Relaxed surfaces of Ta14Re16Hf4Bi4Li (P4/mmm)

Miller indices refer to the conventional cell with roughly a = 4.5 Å, c = 34.9 Å. A slab's termination, or an adsorbate's site, needn't be the most stable one. Unless it was free, the lattice is the bulk crystal's, which may come from another functional.

A (100) slab (12 Bi, 12 Hf, 3 Li, 48 Re and 42 Ta atoms), relaxed in r2SCAN with the first 39 atoms held:
117
Lattice="4.5248 0 0 0 34.8668 0 0 0 26.312" pbc="T T F"
Ta 0 0 12.025
Re 2.262 1.588 12.025
Ta 0 3.184 12.025
Re 2.262 4.767 12.025
Ta 0 6.368 12.025
Re 2.262 7.933 12.025
Ta 0 9.55 12.025
Re 2.262 11.108 12.025
Hf 0 12.76 12.025
Bi 2.262 15.135 12.025
Li 0 17.433 12.025
Bi 2.262 19.732 12.025
Hf 0 22.106 12.025
Re 2.262 23.759 12.025
Ta 0 25.317 12.025
Re 2.262 26.933 12.025
Ta 0 28.498 12.025
Re 2.262 30.1 12.025
Ta 0 31.683 12.025
Re 2.262 33.279 12.025
Ta 2.262 0 14.287
Re 0 1.588 14.287
Ta 2.262 3.184 14.287
Re 0 4.767 14.287
Ta 2.262 6.369 14.287
Re 0 7.933 14.287
Ta 2.262 9.55 14.287
Re 0 11.108 14.287
Hf 2.262 12.771 14.287
Bi 0 15.135 14.287
Bi 0 19.732 14.287
Hf 2.262 22.095 14.287
Re 0 23.759 14.287
Ta 2.262 25.316 14.287
Re 0 26.933 14.287
Ta 2.262 28.498 14.287
Re 0 30.1 14.287
Ta 2.262 31.683 14.287
Re 0 33.279 14.287
Bi 2.262 12.054 5.084
Bi 2.262 22.813 5.084
Re 2.262 10.916 7.438
Hf 0 12.443 7.374
Hf 0 22.424 7.374
Re 2.262 23.951 7.438
Ta 0 0 7.546
Ta 0 3.143 7.546
Ta 0 6.27 7.549
Ta 0 28.597 7.549
Ta 0 31.723 7.546
Re 2.262 1.575 7.63
Re 2.262 4.717 7.631
Re 2.262 7.85 7.65
Ta 0 9.37 7.558
Ta 0 25.496 7.558
Re 2.262 27.017 7.65
Re 2.262 30.15 7.631
Re 2.262 33.292 7.63
Li 0 17.433 8.664
Bi 0 14.786 9.315
Bi 0 20.08 9.315
Re 0 11.009 9.719
Hf 2.262 12.669 9.664
Hf 2.262 22.198 9.664
Re 0 23.858 9.719
Ta 2.262 0 9.761
Re 0 1.579 9.78
Ta 2.262 3.16 9.76
Re 0 4.735 9.78
Ta 2.262 6.312 9.765
Re 0 7.876 9.785
Ta 2.262 9.46 9.785
Ta 2.262 25.407 9.785
Re 0 26.991 9.785
Ta 2.262 28.555 9.765
Re 0 30.132 9.78
Ta 2.262 31.707 9.76
Re 0 33.288 9.78
Re 2.262 1.581 16.532
Re 2.262 4.741 16.532
Ta 0 6.321 16.548
Re 2.262 7.888 16.526
Ta 0 9.477 16.526
Ta 0 25.39 16.526
Re 2.262 26.979 16.526
Ta 0 28.546 16.548
Re 2.262 30.126 16.532
Re 2.262 33.286 16.532
Ta 0 0 16.552
Ta 0 3.164 16.553
Re 2.262 11.031 16.585
Hf 0 12.706 16.625
Li 0 17.433 16.582
Hf 0 22.161 16.625
Re 2.262 23.836 16.585
Ta 0 31.703 16.553
Bi 2.262 14.907 16.986
Bi 2.262 19.96 16.986
Re 0 1.578 18.681
Re 0 4.727 18.68
Re 0 7.869 18.659
Ta 2.262 9.399 18.747
Ta 2.262 25.467 18.747
Re 0 26.998 18.659
Re 0 30.14 18.68
Re 0 33.289 18.681
Ta 2.262 0 18.765
Ta 2.262 3.15 18.765
Ta 2.262 6.286 18.759
Ta 2.262 28.581 18.759
Ta 2.262 31.717 18.765
Re 0 10.95 18.859
Hf 2.262 12.487 18.905
Hf 2.262 22.38 18.905
Re 0 23.917 18.859
Bi 0 12.096 21.207
Bi 0 22.771 21.207

A (101) slab (12 Bi, 12 Hf, 3 Li, 48 Re and 42 Ta atoms), relaxed in r2SCAN with the first 57 atoms held:
117
Lattice="4.5248 0 0 0 35.1592 0 0 0 30.1134" pbc="T T F"
Re 0 0.701 11.896
Bi 2.262 18.986 11.987
Ta 2.262 2.284 12.101
Re 0 3.854 12.305
Hf 0 21.34 12.293
Ta 2.262 5.442 12.511
Re 2.262 22.979 12.505
Re 0 6.994 12.712
Ta 0 24.524 12.706
Ta 2.262 8.598 12.92
Re 2.262 26.127 12.914
Re 0 10.142 13.121
Ta 0 27.679 13.115
Hf 2.262 11.792 13.335
Re 2.262 29.267 13.321
Ta 0 30.837 13.525
Bi 0 14.135 13.639
Re 2.262 32.42 13.731
Ta 0 33.995 13.935
Re 2.262 0.41 14.139
Bi 0 18.695 14.231
Ta 0 1.993 14.345
Re 2.262 3.563 14.548
Hf 2.262 21.038 14.535
Re 0 22.688 14.749
Ta 0 5.151 14.754
Ta 2.262 24.232 14.949
Re 2.262 6.703 14.956
Ta 0 8.306 15.164
Re 0 25.836 15.157
Re 2.262 9.851 15.364
Ta 2.262 27.388 15.359
Hf 0 11.49 15.577
Re 0 28.976 15.565
Ta 2.262 30.546 15.769
Bi 2.262 13.844 15.883
Re 0 32.129 15.974
Li 0 16.124 16.178
Ta 2.262 33.703 16.178
Re 0 0.119 16.383
Bi 2.262 18.404 16.474
Ta 2.262 1.702 16.588
Re 0 3.272 16.792
Hf 0 20.758 16.78
Ta 2.262 4.86 16.998
Re 2.262 22.397 16.993
Re 0 6.412 17.199
Ta 0 23.942 17.193
Ta 2.262 8.015 17.408
Re 2.262 25.545 17.401
Re 0 9.56 17.608
Ta 0 27.097 17.602
Hf 2.262 11.209 17.822
Re 2.262 28.685 17.809
Ta 0 30.255 18.012
Bi 0 13.553 18.126
Re 2.262 31.837 18.218
Bi 2.262 23.087 5.405
Hf 0 22.389 7.523
Re 2.262 23.829 7.941
Ta 0 25.316 8.295
Re 2.262 26.798 8.591
Ta 0 28.373 8.695
Re 2.262 29.897 8.973
Ta 0 31.469 9.089
Bi 0 19.946 9.304
Re 2.262 33.013 9.374
Ta 0 34.593 9.491
Re 2.262 0.994 9.785
Ta 0 2.573 9.902
Hf 2.262 21.785 9.902
Bi 2.262 13.233 9.952
Re 2.262 4.13 10.192
Re 0 23.349 10.188
Ta 0 5.709 10.317
Ta 2.262 24.901 10.494
Re 2.262 7.275 10.603
Ta 0 8.838 10.744
Re 0 26.467 10.705
Li 0 14.978 10.766
Re 2.262 10.396 10.921
Ta 2.262 28.034 10.886
Hf 0 11.924 11.116
Re 0 29.593 11.102
Ta 2.262 31.164 11.283
Re 0 32.728 11.504
Ta 2.262 34.3 11.685
Ta 0 33.397 18.428
Re 2.262 34.971 18.609
Ta 0 1.376 18.831
Re 2.262 2.945 19.012
Hf 2.262 20.568 18.993
Ta 0 4.507 19.229
Re 0 22.116 19.245
Re 2.262 6.067 19.407
Ta 2.262 23.712 19.367
Re 0 25.26 19.501
Ta 0 7.641 19.614
Ta 2.262 26.837 19.8
Re 2.262 9.177 19.896
Re 0 28.405 19.92
Hf 0 10.818 20.178
Ta 2.262 29.969 20.211
Re 0 31.545 20.332
Ta 2.262 33.105 20.623
Re 0 34.682 20.739
Li 0 14.356 20.869
Ta 2.262 1.071 21.024
Bi 2.262 12.803 21.006
Re 0 2.643 21.14
Bi 0 20.508 21.308
Ta 2.262 4.17 21.422
Re 0 5.749 21.52
Ta 2.262 7.234 21.811
Re 0 8.737 22.145
Hf 2.262 10.207 22.472
Bi 0 9.413 24.667

A (101) slab (20 Bi, 20 Hf, 5 Li, 80 Re and 70 Ta atoms), relaxed in r2SCAN with the first 57 atoms held:
195
Lattice="4.5248 0 0 0 35.1592 0 0 0 39.0877" pbc="T T F"
Re 0 0.119 16.383
Bi 2.262 18.404 16.474
Ta 2.262 1.702 16.588
Re 0 3.272 16.792
Hf 0 20.758 16.78
Ta 2.262 4.86 16.998
Re 2.262 22.397 16.993
Re 0 6.412 17.199
Ta 0 23.942 17.193
Ta 2.262 8.015 17.408
Re 2.262 25.545 17.401
Re 0 9.56 17.608
Ta 0 27.097 17.602
Hf 2.262 11.209 17.822
Re 2.262 28.685 17.809
Ta 0 30.255 18.012
Bi 0 13.553 18.126
Re 2.262 31.837 18.218
Ta 0 33.412 18.422
Re 2.262 34.987 18.626
Bi 0 18.112 18.718
Ta 0 1.411 18.832
Re 2.262 2.981 19.036
Hf 2.262 20.456 19.022
Ta 0 4.569 19.242
Re 0 22.105 19.236
Re 2.262 6.121 19.443
Ta 2.262 23.65 19.437
Re 0 25.254 19.645
Ta 0 7.723 19.651
Ta 2.262 26.805 19.846
Re 2.262 9.269 19.852
Hf 0 10.907 20.064
Re 0 28.394 20.052
Ta 2.262 29.964 20.256
Bi 2.262 13.262 20.37
Re 0 31.546 20.461
Li 0 15.541 20.666
Ta 2.262 33.121 20.666
Re 0 34.696 20.87
Bi 2.262 17.821 20.961
Ta 2.262 1.119 21.075
Re 0 2.689 21.279
Hf 0 20.176 21.267
Ta 2.262 4.278 21.485
Re 2.262 21.814 21.48
Re 0 5.829 21.687
Ta 0 23.36 21.68
Ta 2.262 7.433 21.895
Re 2.262 24.962 21.888
Re 0 8.978 22.095
Ta 0 26.514 22.09
Hf 2.262 10.627 22.309
Re 2.262 28.102 22.296
Ta 0 29.672 22.499
Bi 0 12.971 22.613
Re 2.262 31.255 22.705
Bi 2.262 23.107 5.406
Hf 0 22.375 7.594
Re 2.262 23.857 7.92
Ta 0 25.349 8.299
Re 2.262 26.83 8.61
Ta 0 28.392 8.729
Re 2.262 29.911 9.005
Ta 0 31.469 9.13
Bi 0 19.735 9.152
Re 2.262 33.003 9.403
Bi 2.262 12.873 9.514
Ta 0 34.57 9.526
Re 2.262 0.96 9.804
Hf 2.262 21.822 9.829
Ta 0 2.523 9.924
Li 0 14.671 10.06
Re 2.262 4.065 10.199
Re 0 23.408 10.177
Ta 0 5.614 10.326
Ta 2.262 24.937 10.494
Re 2.262 7.159 10.605
Ta 0 8.679 10.715
Re 0 26.499 10.724
Re 2.262 10.214 10.79
Hf 0 11.721 10.851
Ta 2.262 28.05 10.925
Re 0 29.605 11.14
Ta 2.262 31.166 11.326
Re 0 32.726 11.537
Bi 2.262 19.132 11.599
Ta 2.262 34.288 11.722
Re 0 0.687 11.934
Ta 2.262 2.253 12.12
Hf 0 21.373 12.192
Re 0 3.81 12.336
Re 2.262 22.989 12.441
Ta 2.262 5.375 12.527
Re 0 6.92 12.744
Ta 0 24.536 12.719
Ta 2.262 8.497 12.921
Re 2.262 26.141 12.936
Re 0 10.041 13.049
Hf 2.262 11.698 13.067
Bi 0 13.888 13.067
Ta 0 27.7 13.165
Re 2.262 29.282 13.37
Ta 0 30.852 13.574
Re 2.262 32.426 13.77
Bi 0 18.76 14.001
Ta 0 33.994 13.971
Re 2.262 0.405 14.167
Ta 0 1.979 14.371
Hf 2.262 21.032 14.505
Re 2.262 3.548 14.572
Re 0 22.675 14.717
Ta 0 5.129 14.78
Ta 2.262 24.22 14.947
Re 2.262 6.695 14.97
Ta 0 8.294 15.183
Li 0 16.001 15.194
Re 0 25.831 15.162
Re 2.262 9.859 15.317
Ta 2.262 27.387 15.383
Hf 0 11.483 15.504
Re 0 28.979 15.588
Bi 2.262 13.722 15.652
Ta 2.262 30.549 15.794
Re 0 32.131 15.993
Ta 2.262 33.705 16.198
Ta 0 32.828 22.888
Re 2.262 34.402 23.094
Ta 0 0.825 23.293
Bi 0 17.637 23.414
Re 2.262 2.397 23.501
Hf 2.262 19.864 23.592
Ta 0 3.988 23.707
Re 0 21.508 23.768
Re 2.262 5.548 23.929
Ta 2.262 23.069 23.906
Ta 0 7.154 24.146
Re 0 24.677 24.118
Ta 2.262 26.242 24.305
Re 2.262 8.703 24.385
Re 0 27.823 24.513
Hf 0 10.323 24.584
Ta 2.262 29.393 24.715
Re 0 30.967 24.919
Bi 2.262 12.638 24.98
Ta 2.262 32.536 25.115
Re 0 34.104 25.315
Ta 2.262 0.519 25.513
Li 0 15.465 25.624
Re 0 2.09 25.717
Ta 2.262 3.672 25.924
Hf 0 19.645 25.955
Re 2.262 21.315 26.052
Re 0 5.235 26.156
Bi 2.262 17.416 26.165
Ta 0 22.87 26.155
Re 2.262 24.443 26.344
Ta 2.262 6.839 26.382
Ta 0 25.994 26.557
Re 0 8.383 26.671
Re 2.262 27.558 26.749
Hf 2.262 9.993 26.963
Ta 0 29.115 26.965
Re 2.262 30.682 27.152
Bi 0 12.152 27.306
Ta 0 32.239 27.363
Re 2.262 33.8 27.548
Ta 0 0.2 27.759
Re 2.262 1.76 27.946
Ta 0 3.316 28.162
Hf 2.262 19.624 28.234
Re 0 21.149 28.338
Re 2.262 4.866 28.365
Ta 2.262 22.694 28.375
Re 0 24.209 28.469
Ta 0 6.43 28.603
Ta 2.262 25.755 28.758
Re 2.262 7.952 28.938
Re 0 27.299 28.886
Ta 2.262 28.845 29.16
Hf 0 9.575 29.308
Re 0 30.404 29.285
Ta 2.262 31.952 29.56
Re 0 33.516 29.682
Li 0 13.132 29.999
Ta 2.262 35.051 29.955
Re 0 1.449 30.082
Bi 2.262 11.575 30.158
Ta 2.262 2.961 30.358
Re 0 4.52 30.48
Bi 0 19.783 30.565
Ta 2.262 5.988 30.797
Re 0 7.472 31.188
Hf 2.262 8.934 31.546
Bi 0 8.075 33.728

A (201) slab (20 Bi, 20 Hf, 5 Li, 80 Re and 70 Ta atoms), relaxed in r2SCAN with the first 79 atoms held:
195
Lattice="4.5248 0 0 0 69.8803 0 0 0 28.2482" pbc="T T F"
Li 0 17.104 11.866
Bi 2.262 19.398 12.015
Bi 0 54.338 12.015
Hf 0 21.767 12.169
Hf 2.262 56.696 12.168
Re 2.262 23.416 12.276
Re 0 58.356 12.276
Ta 0 24.971 12.377
Ta 2.262 59.91 12.377
Re 2.262 26.584 12.482
Re 0 61.524 12.482
Ta 0 28.146 12.583
Ta 2.262 63.086 12.583
Re 2.262 29.744 12.687
Re 0 64.684 12.687
Ta 0 31.323 12.789
Ta 2.262 66.264 12.789
Re 2.262 32.916 12.892
Re 0 67.856 12.892
Ta 0 34.501 12.995
Ta 2.262 69.441 12.995
Re 0 1.145 13.098
Re 2.262 36.085 13.098
Ta 2.262 2.738 13.201
Ta 0 37.678 13.201
Re 0 4.318 13.304
Re 2.262 39.258 13.304
Ta 2.262 5.916 13.408
Ta 0 40.856 13.408
Re 0 7.477 13.509
Re 2.262 42.417 13.509
Ta 2.262 9.091 13.614
Ta 0 44.03 13.614
Re 0 10.645 13.715
Re 2.262 45.585 13.715
Hf 2.262 12.305 13.822
Hf 0 47.234 13.822
Bi 0 14.663 13.975
Bi 2.262 49.603 13.975
Li 0 51.897 14.124
Bi 0 19.251 14.273
Bi 2.262 54.191 14.273
Hf 2.262 21.61 14.426
Hf 0 56.561 14.427
Re 0 23.269 14.534
Re 2.262 58.21 14.534
Ta 2.262 24.824 14.635
Ta 0 59.765 14.635
Re 0 26.437 14.739
Re 2.262 61.377 14.739
Ta 2.262 27.999 14.841
Ta 0 62.939 14.841
Re 0 29.597 14.944
Re 2.262 64.537 14.944
Ta 2.262 31.177 15.047
Ta 0 66.117 15.047
Re 0 32.77 15.15
Re 2.262 67.71 15.15
Ta 2.262 34.354 15.253
Ta 0 69.294 15.253
Re 2.262 0.999 15.356
Re 0 35.939 15.356
Ta 0 2.591 15.459
Ta 2.262 37.531 15.459
Re 2.262 4.171 15.562
Re 0 39.111 15.562
Ta 0 5.769 15.665
Ta 2.262 40.709 15.665
Re 2.262 7.331 15.767
Re 0 42.271 15.767
Ta 0 8.944 15.871
Ta 2.262 43.885 15.871
Re 2.262 10.499 15.972
Re 0 45.439 15.972
Hf 0 12.148 16.079
Hf 2.262 47.099 16.08
Bi 2.262 14.517 16.233
Bi 0 49.457 16.233
Li 0 16.811 16.382
Bi 2.262 22.923 5.256
Bi 2.262 47.033 6.88
Hf 0 22.41 7.467
Re 2.262 23.907 7.696
Ta 0 25.434 7.932
Re 2.262 26.945 8.123
Ta 0 28.528 8.125
Re 2.262 30.072 8.306
Ta 0 31.649 8.323
Re 2.262 33.211 8.509
Ta 0 34.789 8.526
Re 2.262 36.358 8.713
Ta 0 37.93 8.73
Re 2.262 39.497 8.917
Ta 0 41.054 8.936
Re 2.262 42.626 9.139
Ta 0 44.153 9.15
Re 2.262 45.709 9.137
Hf 0 47.242 9.192
Bi 0 19.981 9.35
Bi 2.262 55.345 9.3
Hf 2.262 22.018 9.795
Hf 0 57.146 9.82
Re 0 23.632 9.969
Ta 2.262 25.192 10.146
Re 2.262 58.655 10.104
Ta 0 60.167 10.159
Re 0 26.773 10.252
Ta 2.262 28.343 10.332
Li 0 52.138 10.281
Re 2.262 61.699 10.349
Re 0 29.915 10.45
Ta 0 63.272 10.364
Ta 2.262 31.492 10.53
Re 2.262 64.837 10.56
Ta 0 66.422 10.568
Re 0 33.068 10.653
Ta 2.262 34.647 10.735
Re 2.262 67.992 10.768
Ta 0 69.584 10.773
Re 0 36.222 10.857
Ta 2.262 37.802 10.939
Re 2.262 1.275 10.975
Ta 0 2.866 10.979
Re 0 39.373 11.062
Ta 2.262 40.949 11.148
Re 2.262 4.436 11.177
Ta 0 6.015 11.183
Re 0 42.509 11.27
Bi 0 49.499 11.261
Re 2.262 7.574 11.366
Ta 0 9.122 11.384
Hf 0 12.135 11.419
Bi 2.262 14.234 11.409
Ta 2.262 44.091 11.374
Re 0 45.642 11.415
Re 2.262 10.604 11.519
Hf 2.262 47.309 11.473
Re 0 58.216 16.729
Hf 0 21.528 16.773
Re 2.262 23.196 16.834
Hf 2.262 56.687 16.799
Ta 0 24.752 16.873
Ta 2.262 59.731 16.866
Re 0 61.276 16.875
Bi 2.262 19.318 16.982
Re 2.262 26.337 16.976
Ta 0 27.899 17.1
Ta 2.262 62.838 17.064
Re 0 64.42 17.072
Re 2.262 29.477 17.186
Bi 0 54.917 17.18
Ta 0 31.048 17.309
Ta 2.262 65.989 17.269
Re 0 67.578 17.276
Re 2.262 32.629 17.391
Re 0 0.862 17.482
Ta 0 34.204 17.512
Ta 2.262 69.151 17.476
Re 2.262 35.782 17.595
Ta 2.262 2.435 17.677
Re 0 4.031 17.683
Ta 0 37.359 17.718
Re 2.262 38.933 17.799
Ta 2.262 5.593 17.876
Re 0 7.201 17.87
Ta 0 40.507 17.916
Re 2.262 42.071 17.996
Ta 2.262 8.74 18.061
Ta 0 43.655 18.098
Re 0 10.334 18.23
Hf 2.262 11.888 18.283
Re 2.262 45.199 18.27
Hf 0 46.868 18.421
Li 0 50.594 18.934
Bi 2.262 48.969 19.043
Hf 2.262 21.602 19.068
Re 0 23.134 19.111
Ta 2.262 24.689 19.095
Re 0 26.219 19.107
Ta 2.262 27.792 19.31
Re 0 29.351 19.33
Ta 2.262 30.918 19.517
Re 0 32.491 19.535
Ta 2.262 34.059 19.722
Re 0 35.637 19.74
Ta 2.262 37.198 19.925
Re 0 38.775 19.942
Ta 2.262 40.319 20.123
Re 0 41.902 20.124
Ta 2.262 43.411 20.315
Re 0 44.942 20.537
Bi 0 11.438 20.595
Hf 2.262 46.45 20.716
Bi 0 21.84 21.383
Bi 0 45.852 22.982

A (201) slab (20 Bi, 20 Hf, 5 Li, 80 Re and 70 Ta atoms), relaxed in r2SCAN with the first 74 atoms held:
195
Lattice="4.5248 0 0 0 69.8803 0 0 0 26.2882" pbc="T T F"
Ta 2.262 34.647 11.035
Ta 0 69.587 11.035
Re 2.262 1.292 11.138
Re 0 36.232 11.138
Ta 0 2.884 11.241
Ta 2.262 37.824 11.241
Re 2.262 4.464 11.344
Re 0 39.404 11.344
Ta 0 6.062 11.448
Ta 2.262 41.002 11.448
Re 2.262 7.624 11.549
Re 0 42.564 11.549
Ta 0 9.237 11.654
Ta 2.262 44.177 11.654
Re 2.262 10.792 11.755
Re 0 45.732 11.755
Hf 0 12.441 11.862
Hf 2.262 47.392 11.862
Bi 2.262 14.81 12.015
Bi 0 49.75 12.015
Li 0 17.104 12.164
Bi 2.262 19.398 12.313
Bi 0 54.338 12.313
Hf 0 21.767 12.467
Hf 2.262 56.696 12.466
Re 2.262 23.416 12.574
Re 0 58.356 12.574
Ta 0 24.971 12.675
Ta 2.262 59.91 12.675
Re 2.262 26.584 12.779
Re 0 61.524 12.779
Ta 0 28.146 12.881
Ta 2.262 63.086 12.881
Re 2.262 29.744 12.984
Re 0 64.684 12.984
Ta 0 31.323 13.087
Ta 2.262 66.264 13.087
Re 2.262 32.916 13.19
Re 0 67.856 13.19
Ta 0 34.501 13.293
Ta 2.262 69.441 13.293
Re 0 1.145 13.396
Re 2.262 36.085 13.396
Ta 2.262 2.738 13.499
Ta 0 37.678 13.499
Re 0 4.318 13.602
Re 2.262 39.258 13.602
Ta 2.262 5.916 13.705
Ta 0 40.856 13.705
Re 0 7.477 13.807
Re 2.262 42.417 13.807
Ta 2.262 9.091 13.911
Ta 0 44.03 13.911
Re 0 10.645 14.012
Re 2.262 45.585 14.012
Hf 2.262 12.305 14.12
Hf 0 47.234 14.119
Bi 0 14.663 14.273
Bi 2.262 49.603 14.273
Li 0 51.897 14.422
Bi 0 19.251 14.571
Bi 2.262 54.191 14.571
Hf 2.262 21.61 14.724
Hf 0 56.561 14.724
Re 0 23.269 14.831
Re 2.262 58.21 14.831
Ta 2.262 24.824 14.932
Ta 0 59.765 14.932
Re 0 26.437 15.037
Re 2.262 61.377 15.037
Ta 2.262 27.999 15.138
Ta 0 62.939 15.138
Re 0 29.597 15.242
Re 2.262 64.537 15.242
Bi 2.262 22.824 5.632
Bi 0 57.778 5.642
Bi 2.262 14.634 7.418
Hf 0 22.329 7.907
Hf 2.262 57.239 7.944
Re 2.262 23.866 8.03
Re 0 58.786 8.043
Li 0 17.189 8.22
Ta 0 25.415 8.23
Ta 2.262 60.337 8.234
Re 2.262 26.934 8.431
Ta 0 28.525 8.416
Re 0 61.861 8.426
Ta 2.262 63.455 8.42
Re 2.262 30.074 8.606
Ta 0 31.652 8.617
Re 0 65.007 8.608
Ta 2.262 66.588 8.618
Re 2.262 33.214 8.812
Ta 0 34.804 8.823
Re 0 68.153 8.814
Ta 2.262 69.743 8.825
Re 0 1.439 9.023
Ta 2.262 3.031 9.026
Re 2.262 36.377 9.023
Ta 0 37.969 9.028
Re 0 4.604 9.223
Ta 2.262 6.18 9.235
Re 2.262 39.543 9.222
Ta 0 41.122 9.229
Bi 2.262 49.122 9.229
Re 0 7.737 9.4
Ta 2.262 9.298 9.443
Re 2.262 42.683 9.409
Ta 0 44.224 9.43
Hf 2.262 12.362 9.478
Bi 0 14.734 9.546
Hf 0 47.249 9.464
Re 0 10.778 9.574
Re 2.262 45.724 9.557
Bi 0 19.782 9.672
Bi 2.262 54.632 9.681
Li 0 52.397 10.037
Hf 2.262 21.985 10.14
Hf 0 56.901 10.172
Re 0 23.657 10.293
Re 2.262 58.584 10.299
Ta 2.262 25.201 10.446
Re 0 26.78 10.55
Ta 0 60.134 10.45
Ta 2.262 28.349 10.627
Re 2.262 61.715 10.551
Ta 0 63.284 10.625
Re 0 29.922 10.744
Re 2.262 64.858 10.745
Ta 2.262 31.496 10.828
Ta 0 66.435 10.827
Re 0 33.074 10.951
Re 2.262 68.012 10.952
Ta 2.262 31.169 15.351
Re 0 32.758 15.429
Ta 0 66.113 15.352
Re 2.262 67.702 15.43
Re 2.262 0.982 15.633
Ta 2.262 34.333 15.553
Re 0 35.916 15.634
Ta 0 69.278 15.553
Ta 0 2.559 15.758
Re 2.262 4.138 15.839
Ta 2.262 37.49 15.755
Re 0 39.069 15.832
Ta 0 5.713 15.956
Re 2.262 7.281 16.035
Ta 2.262 40.641 15.95
Re 0 42.216 16.038
Ta 0 8.864 16.135
Ta 2.262 43.8 16.165
Re 2.262 10.413 16.288
Re 0 45.378 16.325
Hf 0 12.112 16.413
Hf 2.262 46.944 16.547
Li 0 16.147 16.842
Hf 0 21.56 16.92
Hf 2.262 56.529 16.947
Bi 2.262 14.3 17.008
Re 2.262 23.145 17.023
Bi 0 48.782 16.998
Ta 0 24.704 17.123
Re 0 58.082 17.096
Ta 2.262 59.68 17.122
Re 0 61.228 17.146
Re 2.262 26.286 17.154
Ta 0 27.864 17.349
Re 2.262 29.451 17.367
Ta 2.262 62.821 17.354
Re 0 64.388 17.365
Ta 0 31.019 17.56
Re 2.262 32.608 17.562
Ta 2.262 65.967 17.559
Re 0 67.554 17.564
Re 0 0.837 17.772
Ta 0 34.178 17.759
Re 2.262 35.765 17.771
Ta 2.262 69.131 17.759
Ta 2.262 2.406 17.966
Re 0 3.985 17.975
Ta 0 37.328 17.968
Re 2.262 38.903 17.97
Bi 2.262 20.394 18.148
Ta 2.262 5.54 18.164
Re 0 7.128 18.158
Ta 0 40.446 18.166
Re 2.262 41.996 18.194
Ta 2.262 8.647 18.352
Ta 0 43.517 18.378
Re 0 10.189 18.545
Re 2.262 45.017 18.473
Hf 2.262 11.725 18.672
Hf 0 46.419 18.939
Bi 0 56.66 19.286
Bi 0 11.142 20.967

A (101) slab (12 Bi, 12 Hf, 3 Li, 48 Re and 42 Ta atoms), relaxed in r2SCAN with the first 55 atoms held:
117
Lattice="4.5248 0 0 0 35.1592 0 0 0 29.8079" pbc="T T F"
Ta 2.262 2.284 11.796
Re 0 3.854 11.999
Hf 0 21.34 11.987
Ta 2.262 5.442 12.205
Re 2.262 22.979 12.2
Re 0 6.994 12.407
Ta 0 24.524 12.4
Ta 2.262 8.598 12.615
Re 2.262 26.127 12.608
Re 0 10.142 12.815
Ta 0 27.679 12.81
Hf 2.262 11.792 13.029
Re 2.262 29.267 13.016
Ta 0 30.837 13.22
Bi 0 14.135 13.334
Re 2.262 32.42 13.425
Ta 0 33.995 13.629
Re 2.262 0.41 13.834
Bi 0 18.695 13.925
Ta 0 1.993 14.039
Re 2.262 3.563 14.243
Hf 2.262 21.038 14.229
Ta 0 5.151 14.449
Re 0 22.688 14.443
Ta 2.262 24.232 14.644
Re 2.262 6.703 14.65
Ta 0 8.306 14.858
Re 0 25.836 14.852
Re 2.262 9.851 15.059
Ta 2.262 27.388 15.053
Hf 0 11.49 15.272
Re 0 28.976 15.259
Ta 2.262 30.546 15.463
Bi 2.262 13.844 15.577
Re 0 32.129 15.669
Li 0 16.124 15.873
Ta 2.262 33.703 15.873
Re 0 0.119 16.077
Bi 2.262 18.404 16.169
Ta 2.262 1.702 16.283
Re 0 3.272 16.486
Hf 0 20.758 16.474
Ta 2.262 4.86 16.693
Re 2.262 22.397 16.687
Re 0 6.412 16.894
Ta 0 23.942 16.888
Ta 2.262 8.015 17.102
Re 2.262 25.545 17.096
Re 0 9.56 17.302
Ta 0 27.097 17.297
Hf 2.262 11.209 17.517
Re 2.262 28.685 17.503
Ta 0 30.255 17.707
Bi 0 13.553 17.821
Re 2.262 31.837 17.912
Hf 0 22.525 7.182
Re 2.262 23.883 7.764
Ta 0 25.356 7.976
Re 2.262 26.857 8.245
Ta 0 28.391 8.389
Bi 2.262 12.031 8.502
Re 2.262 29.909 8.67
Ta 0 31.477 8.783
Bi 0 20.048 8.904
Re 2.262 33.027 9.076
Ta 0 34.602 9.193
Re 2.262 1 9.483
Hf 2.262 21.813 9.542
Ta 0 2.576 9.598
Re 2.262 4.137 9.888
Re 0 23.35 9.887
Ta 0 5.703 10.006
Ta 2.262 24.902 10.168
Re 2.262 7.281 10.311
Ta 0 8.83 10.441
Re 0 26.48 10.395
Re 2.262 10.427 10.569
Ta 2.262 28.039 10.586
Hf 0 11.975 10.822
Re 0 29.605 10.8
Ta 2.262 31.171 10.981
Re 0 32.735 11.201
Ta 2.262 34.307 11.385
Bi 2.262 19.114 11.518
Re 0 0.711 11.61
Li 0 16.685 11.863
Ta 0 33.402 18.123
Re 2.262 34.974 18.304
Ta 0 1.384 18.527
Re 2.262 2.952 18.708
Bi 0 18.213 18.739
Ta 0 4.519 18.927
Hf 2.262 20.663 18.858
Re 0 22.262 18.858
Re 2.262 6.077 19.107
Ta 2.262 23.732 19.087
Re 0 25.292 19.235
Ta 0 7.654 19.312
Ta 2.262 26.834 19.496
Re 2.262 9.191 19.578
Re 0 28.409 19.615
Hf 0 10.841 19.852
Ta 2.262 29.966 19.906
Re 0 31.553 20.021
Li 0 15.551 20.278
Ta 2.262 33.113 20.316
Re 0 34.695 20.434
Bi 2.262 12.923 20.525
Ta 2.262 1.083 20.72
Re 0 2.657 20.837
Bi 2.262 18.384 20.872
Ta 2.262 4.192 21.117
Re 0 5.776 21.216
Ta 2.262 7.279 21.506
Re 0 8.796 21.826
Hf 2.262 10.301 22.104
Bi 0 9.583 24.319
